Relaxed structures: LaPt on amorphous HfSiO4

The learned potential PET-MAD made the oxide and the electrode by melting and quenching. DFT then relaxed the atoms toward forces of 0.1 eV/Å.

A periodic stack of oxide and electrode (Hf19La24O76Pt23Si19), relaxed in r2SCAN:
161
Lattice="10.5 0 0 0 10.5 0 0 0 26.2962" pbc="T T T"
O 8.142 3.447 0.004
Si 1.737 7.344 0.025
O 6.057 1.288 0.119
O 8.996 8.373 0.096
O 4.883 7.049 0.299
O 3.603 0.027 0.36
O 10.004 0.572 0.49
Hf 6.174 3.367 0.523
O 5.923 9.347 0.595
O 1.48 8.71 0.843
Si 5.093 0.204 0.932
O 4.352 4.414 0.961
Hf 1.735 0.329 1.19
O 2.356 6.396 1.212
O 9.009 6.195 1.272
O 0.374 4.163 1.411
Si 5.491 8.014 1.413
Hf 2.295 4.002 1.629
O 2.309 2.062 1.781
Si 9.368 0.756 2.038
Hf 9.116 4.204 2.191
O 6.772 7.477 2.192
O 8.303 10.054 2.156
O 6.824 4.306 2.259
Hf 8.587 8.11 2.327
O 5.096 0.657 2.446
O 8.825 2.217 2.358
O 4.285 8.403 2.411
O 0.232 0.369 2.839
Hf 2.284 7.8 2.807
O 2.423 9.829 3.108
O 0.22 7.742 3.203
O 2.342 4.328 3.596
O 4.89 5.899 3.599
Si 5.997 4.67 3.689
O 9.598 4.813 3.983
Hf 4.532 10.031 3.972
O 5.302 3.293 4.122
O 8.564 8.314 4.351
O 2.968 7.312 4.582
Hf 1.38 0.417 4.675
O 1.015 2.301 4.658
Si 10.113 8.02 4.728
O 7.035 5.274 4.752
Si 4.54 6.894 4.875
O 5.321 8.353 4.897
O 5.933 0.555 4.951
Si 1.919 3.612 4.996
O 3.318 0.647 5.116
O 0.371 9.258 5.421
Si 9.965 5.142 5.531
O 10.292 6.755 5.697
Hf 4.955 2.175 5.775
O 0.91 4.507 5.918
O 3.131 3.18 5.999
O 4.855 6.197 6.307
La 6.973 9.486 6.416
O 8.858 4.77 6.651
Hf 6.775 5.334 6.742
O 6.058 3.453 6.88
Pt 4.79 0.362 8.03
La 0.512 8.676 8.022
La 2.332 2.012 8.184
Pt 7.819 7.62 8.197
La 4.023 6.821 8.747
La 9.404 5.286 9.032
La 5.876 2.784 9.254
Pt 2.842 9.661 9.462
Pt 6.478 5.656 9.638
Pt 1.507 5.944 9.67
Pt 3.096 3.799 10.172
Pt 9.174 8.676 10.298
La 6.257 9.387 10.285
La 9.488 1.13 10.6
Pt 8.21 3.894 11.284
La 1.278 8.206 11.666
La 3.217 0.996 11.93
Pt 6.279 1.466 11.858
Pt 4.196 8.257 12.034
La 0.777 4.092 12.207
La 4.962 4.772 12.4
La 8.273 6.758 12.516
Pt 8.388 9.922 12.686
Pt 0.463 1.103 13.163
La 8.075 2.373 13.854
Pt 0.46 6.469 13.999
La 5.823 9.684 14.069
Pt 4.77 2.156 14.19
Pt 2.835 4.48 14.379
Pt 6.229 6.477 14.809
La 3.208 7.367 14.837
Pt 2.703 10.362 14.86
La 10.003 9.364 15.079
La 1.359 2.336 15.66
La 8.949 5.701 16.047
La 5.356 4.009 16.373
Pt 8.234 2.795 16.591
Pt 7.436 8.251 16.592
Pt 4.226 1.234 16.711
Pt 1.009 7.577 16.913
La 6.933 0.359 17.59
Pt 10.039 0.522 17.737
La 2.275 9.888 18.014
Pt 0.124 5.525 18.331
La 9.393 8.208 18.776
Si 4.22 1.861 18.852
La 9.489 3.112 19.028
O 4.658 3.412 19.336
O 2.961 1.264 19.856
O 5.396 1.139 20.023
O 3.442 9.128 20.295
O 7.639 2.993 20.746
O 1.887 6.856 20.694
O 4.52 6.775 20.891
Hf 5.649 3.03 21.026
O 1.788 4.13 21.033
Si 3.21 7.73 21.038
Hf 1.747 2.13 21.282
O 10.261 2.142 21.432
Hf 4.276 0.143 21.482
Si 1.409 5.574 21.606
O 6.932 5.772 21.745
O 5.917 9.464 21.9
O 8.391 10.469 21.893
O 3.891 2.26 22.051
O 10.376 5.777 22.081
Si 5.399 6.081 22.066
O 2.105 0.21 22.173
Hf 8.478 1.932 22.208
O 4.856 4.542 22.289
O 8.185 7.934 22.533
Si 7.405 9.349 22.539
O 6.347 1.71 22.607
O 2.959 8.132 22.666
Hf 8.585 5.991 22.867
O 2.414 5.677 22.98
O 1.782 2.688 23.385
O 4.975 6.896 23.409
O 8.487 3.815 23.493
O 4.174 0.025 23.715
Hf 3.582 3.661 23.705
Si 3.347 6.835 23.793
Hf 2.152 9.873 23.91
O 0.155 9.519 24.202
O 7.272 9.802 24.176
Hf 5.801 0.929 24.315
O 8.485 1.512 24.455
O 4.988 2.768 24.754
O 8.578 6.228 24.815
Si 8.85 3.069 24.902
O 3.682 5.532 24.916
Si 1.37 2.498 24.953
O 2.634 7.803 24.99
O 10.416 3.088 25.19
Hf 9.139 10.059 25.207
O 1.617 0.918 25.297
O 2.439 3.46 25.648
O 6.176 4.965 25.664
O 0.426 6.653 25.717
Si 4.767 5.546 26.13
Si 9.347 6.783 26.084

A periodic stack of oxide and electrode (Hf19La24O76Pt23Si19), relaxed in r2SCAN:
161
Lattice="10.5 0 0 0 10.5 0 0 0 26.4405" pbc="T T T"
O 6.649 5.526 0.016
O 3.581 9.693 0.036
O 9.001 3.659 0.186
Si 8.538 8.593 0.186
O 1.509 3.104 0.393
O 8.099 10.162 0.451
O 1.113 0.233 0.645
O 3.953 1.645 0.744
O 5.423 7.586 1.044
Hf 7.367 4.131 1.168
Hf 10.434 4.462 1.228
O 6.984 2.018 1.372
O 2.382 7.849 1.35
Si 7.357 0.431 1.633
O 8.463 7.798 1.571
Hf 1.772 1.641 1.851
Hf 4.338 8.946 1.926
O 5.82 10.42 1.962
O 8.708 4.996 2.289
Hf 5.085 2.119 2.399
O 5.565 4.071 2.401
O 0.421 6.271 2.432
O 0.234 2.882 2.558
Si 1.862 6.985 2.658
O 2.963 10.338 2.793
O 8.302 0.394 2.983
O 3.164 2.553 3.159
O 2.986 5.976 3.243
Hf 8.815 6.833 3.256
O 0.765 0.608 3.546
O 6.906 6.449 3.724
O 4.418 7.996 3.678
O 1.641 8.252 3.762
Hf 5.068 5.897 3.853
Si 1.826 9.93 3.923
O 9.192 8.597 4.148
Hf 9.711 2.125 4.16
O 7.924 3.089 4.168
O 5.312 1.5 4.264
Si 8.401 9.947 4.383
O 6.937 9.753 4.979
Hf 3.784 2.734 5.091
O 5.434 4.009 5.109
O 9.522 5.927 5.059
O 9.225 0.503 5.326
Si 6.989 3.444 5.442
Hf 3.237 7.924 5.473
O 2.303 9.869 5.46
O 10.441 3.047 5.677
O 4.653 6.467 5.78
O 2.627 4.09 5.883
Hf 5.801 0.454 6.103
Hf 0.798 4.859 6.142
O 1.782 6.683 6.22
O 4.671 9.213 6.302
O 6.953 2.144 6.399
O 7.61 4.607 6.385
Si 8.56 5.922 6.364
O 4.045 1.53 6.597
O 7.635 7.128 6.85
O 9.713 5.647 7.515
Hf 5.983 8.105 7.5
La 8.97 1.132 7.711
La 3.768 5.214 7.795
La 3.169 10.347 8.123
La 0.77 7.466 8.421
Pt 6.617 10.328 8.746
Pt 3.768 7.583 9.095
La 8.03 5.459 9.473
Pt 0.636 10.388 9.463
La 0.93 3.401 9.856
Pt 6.396 8.007 10.112
La 5.699 2.218 10.159
Pt 8.666 2.411 10.259
Pt 3.041 0.846 10.805
Pt 2.466 5.417 10.862
Pt 10.465 6.498 10.914
La 8.902 9.434 11.181
La 5.184 5.808 11.669
La 2.247 8.432 11.753
Pt 0.457 1.177 11.905
Pt 7.949 6.659 12.094
La 5.526 9.989 12.373
La 2.965 2.573 12.923
La 8.561 2.64 13.101
Pt 5.732 3.301 13.284
La 10.478 5.924 13.716
Pt 4.295 7.758 13.791
Pt 8.082 10.379 14.072
La 0.803 0.242 14.643
Pt 1.846 7.98 14.733
La 6.968 7.62 14.8
La 3.646 5.131 15
Pt 4.098 9.997 15.329
Pt 1.026 3.846 15.495
Pt 9.742 8.145 15.451
La 6.102 1.605 15.64
Pt 6.593 4.656 15.588
Pt 3.154 1.961 15.91
Pt 9.152 1.347 16.311
Pt 4.005 7.424 16.668
La 9.004 4.032 17.004
Pt 1.259 9.578 17.322
La 1.146 6.529 17.425
Pt 8.64 6.773 17.483
La 1.442 2.147 18.03
La 8.963 9.567 17.963
La 5.56 5.589 18.241
La 3.907 9.887 18.233
O 0.572 4.466 18.907
O 7.832 4.354 19.424
Si 8.363 6.011 19.61
O 2.64 3.384 19.913
O 5.311 0.599 20.023
O 5.456 3.401 20.005
O 7.5 9.559 19.989
Si 1.392 4.387 20.288
O 6.982 6.752 20.261
O 7.625 1.823 20.366
Si 7.021 3.346 20.435
Si 6.818 0.428 20.578
Hf 3.989 2.133 20.797
O 1.979 5.845 20.753
O 9.39 5.915 20.907
O 0.575 3.711 21.536
O 1.695 8.36 21.545
Hf 7.009 8.233 21.596
O 7.254 3.961 21.886
Si 1.872 6.842 22.04
O 3.496 0.2 22.068
O 6.821 10.359 22.137
O 8.697 7.869 22.446
O 5.303 1.989 22.537
O 2.865 2.97 22.507
Si 9.446 6.4 22.468
O 0.765 1.281 22.567
Hf 1.753 10.058 22.586
Si 1.213 2.82 22.74
O 6.067 6.257 22.718
O 5.22 8.531 22.783
O 0.519 6.448 22.896
O 3.294 6.646 22.895
Si 7.007 4.914 23.144
Hf 5.141 0.15 23.293
Si 4.778 7.073 23.404
O 8.498 5.495 23.46
Hf 4.323 3.177 23.963
O 0.888 3.413 24.2
O 6.072 4.133 24.184
O 1.863 9.317 24.346
O 3.603 1.336 24.61
O 4.966 7.018 24.986
O 3.181 4.291 25.093
O 5.64 0.236 25.252
Si 1.635 4.08 25.499
O 7.375 7.951 25.649
Si 4.209 0.592 25.959
O 10.04 8.541 26.044
O 0.86 5.359 26.092
Si 6.133 7.011 26.161
Hf 1.448 9.038 26.271
